Relaxed crystal structures

Y11Ta5O28 (C2/m), relaxed in r2SCAN:
{"group": "C2/m", "cell": {"a": 24.742, "b": 7.306, "c": 6.386, "beta": 99.92}, "sites": [["Y", "2a", 0, 0, 0], ["Y", "4e", 0.25, 0.25, 0], ["Y", "4h", 0, 0.2463, 0.5], ["Y", "4i", 0.1225, 0, 0.7798], ["Y", "4i", 0.2589, 0, 0.5197], ["Y", "4i", 0.3743, 0, 0.2801], ["Ta", "2b", 0, 0.5, 0], ["Ta", "8j", 0.1279, 0.2345, 0.2568], ["O", "4i", 0.027, 0, 0.7007], ["O", "4i", 0.0963, 0, 0.12], ["O", "4i", 0.2149, 0, 0.8022], ["O", "4i", 0.2849, 0, 0.2058], ["O", "4i", 0.3576, 0, 0.6458], ["O", "4i", 0.4664, 0, 0.2722], ["O", "8j", 0.0456, 0.3004, 0.1419], ["O", "8j", 0.0986, 0.2232, 0.5292], ["O", "8j", 0.144, 0.2736, 0.9648], ["O", "8j", 0.2075, 0.2228, 0.333]]}

MnTaO4 (P-1), relaxed in r2SCANh:
{"group": "P-1", "cell": {"a": 4.654, "b": 4.982, "c": 5.685, "alpha": 87, "beta": 85.89, "gamma": 88.22}, "sites": [["Mn", "2i", 0.0002, 0.2463, 0.3443], ["Ta", "2i", 0.4883, 0.2534, 0.8305], ["O", "2i", 0.2255, 0.9175, 0.3879], ["O", "2i", 0.2315, 0.4367, 0.6326], ["O", "2i", 0.2745, 0.42, 0.1211], ["O", "2i", 0.2802, 0.933, 0.8964]]}

Co4Ta2O9 (P-3c1), relaxed in r2SCAN:
{"group": "P-3c1", "cell": {"a": 5.147, "c": 14.115}, "sites": [["Co", "4d", "1/3", "2/3", 0.0152], ["Co", "4d", "1/3", "2/3", 0.3083], ["Ta", "4c", 0, 0, 0.1425], ["O", "6f", 0.289, 0, 0.25], ["O", "12g", 0.0219, 0.3432, 0.9161]]}

CrTaO4 (I41md), relaxed in r2SCAN:
{"group": "I4_1md", "cell": {"a": 6.582, "c": 6.016}, "sites": [["Cr", "4a", 0, 0, 0], ["Ta", "4a", 0, 0, 0.4896], ["O", "8b", 0, 0.1959, 0.751], ["O", "8b", 0, 0.1986, 0.2552]]}

GdTaO4 (C2/c), relaxed in r2SCAN:
{"group": "C2/c", "cell": {"a": 7.053, "b": 11.089, "c": 5.087, "beta": 130.35}, "sites": [["Gd", "4e", 0, 0.1317, 0.25], ["Ta", "4e", 0, 0.6006, 0.25], ["O", "8f", 0.1547, 0.2916, 0.6608], ["O", "8f", 0.2394, 0.4685, 0.2074]]}

MnNbO4 (P-1), relaxed in r2SCAN:
{"group": "P-1", "cell": {"a": 4.673, "b": 4.986, "c": 5.695, "alpha": 87.35, "beta": 85.28, "gamma": 88.85}, "sites": [["Mn", "2i", 0.0017, 0.2441, 0.3447], ["Nb", "2i", 0.4775, 0.2531, 0.8275], ["O", "2i", 0.2252, 0.9185, 0.3877], ["O", "2i", 0.2308, 0.4385, 0.6316], ["O", "2i", 0.2738, 0.417, 0.1218], ["O", "2i", 0.2785, 0.9331, 0.8945]]}
